Relaxed surfaces of Cu2CdGe4S10 (I-42d)

Miller indices refer to the conventional cell with roughly a = 5.3 Å, c = 52.5 Å. A slab's termination, or an adsorbate's site, needn't be the most stable one. Unless it was free, the lattice is the bulk crystal's, which may come from another functional.

A (114) slab (6 Cd, 12 Cu, 24 Ge and 60 S atoms), relaxed in r2SCAN with the first 39 atoms held:
102
Lattice="7.4639 0 0 3.732 27.3103 0 0 0 24.8469" pbc="T T F"
S 3.736 5.809 10.469
S 7.46 5.806 10.477
Cd 7.464 26.29 10.473
Ge 5.598 6.991 10.809
S 9.362 14.168 10.78
S 5.566 14.101 11.018
S 7.421 21.792 11.081
Ge 3.732 15.276 11.223
S 3.775 21.764 11.18
Cu 7.464 15.379 11.252
Cu 9.33 23.037 11.488
Ge 5.598 23.14 11.518
S 1.917 2.994 11.569
S 5.546 2.971 11.651
S 7.34 10.635 11.811
Ge 7.464 4.114 11.932
S 3.856 10.617 11.873
Cd 1.866 12.125 12.268
S 5.602 18.952 12.272
S 9.326 18.954 12.264
S 7.432 0.003 12.575
Ge 7.464 20.136 12.604
S 7.496 27.246 12.813
S 1.909 7.627 12.876
Ge 5.598 1.11 13.018
Cu 1.866 1.214 13.047
S 5.555 7.599 12.975
Cu 7.464 8.872 13.283
Ge 3.732 8.975 13.313
S 3.681 16.139 13.364
S 7.515 16.116 13.446
S 5.722 23.78 13.606
Ge 5.598 17.26 13.727
S 9.206 23.762 13.668
S 3.728 4.786 14.067
S 7.468 4.789 14.059
Cd 3.732 25.27 14.063
Ge 1.866 5.971 14.399
S 5.63 13.148 14.37
S 9.422 15.649 6.771
S 5.734 15.319 7.099
S 7.544 23.305 7.133
Ge 2.056 10.613 7.26
S 3.659 22.798 7.57
S 5.835 4.182 7.678
Ge 7.663 16.041 7.848
Cu 3.785 16.119 7.92
S 2.014 4.006 8.096
S 7.325 11.494 8.184
Cu 5.685 23.639 8.247
Ge 9.221 23.726 8.327
S 5.683 20.006 8.41
S 3.396 11.838 8.649
Cd 5.45 13.228 8.607
S 9.387 19.98 8.66
Ge 4.069 4.409 8.757
S 7.368 1.075 8.927
S 3.651 1.07 9.039
S 1.791 8.82 8.971
Ge 3.96 20.981 9.008
Cu 5.532 2.455 9.155
Ge 1.712 2.135 9.335
S 5.613 8.627 9.293
Cu 3.752 9.877 9.739
Ge 7.485 9.926 9.721
S 7.444 17.16 9.758
S 3.83 17.154 9.899
Ge 9.367 18.347 10.124
S 5.455 24.823 10.136
S 9.53 24.889 10.109
S 1.836 13.044 14.601
S 3.689 20.678 14.593
Ge 7.489 14.281 14.85
S 7.52 20.79 14.752
Cu 3.692 14.435 15.029
S 5.745 2.036 15.062
Cu 5.58 22.044 15.12
Ge 9.47 22.064 15.056
S 1.841 1.981 15.212
Cd 5.724 10.943 15.269
S 3.643 9.612 15.429
S 7.771 9.586 15.528
Ge 3.824 3.079 15.584
S 5.633 17.918 15.806
S 9.386 17.998 16.167
Ge 2.02 0.05 16.294
Cu 3.87 7.638 16.417
Ge 7.297 7.686 16.42
S 1.815 6.553 16.589
Ge 3.915 19.298 16.583
S 3.874 26.344 16.561
Ge 2.223 15.946 16.678
Cu 5.859 0.482 16.799
S 7.646 15.037 16.93
Cd 7.306 23.946 16.934
S 7.629 26.524 16.857
S 9.476 22.773 17.114
S 5.648 6.639 17.193
S 5.256 22.736 17.153
S 3.934 14.883 17.251
S 3.938 3.073 17.853
S 5.671 2.143 18.332
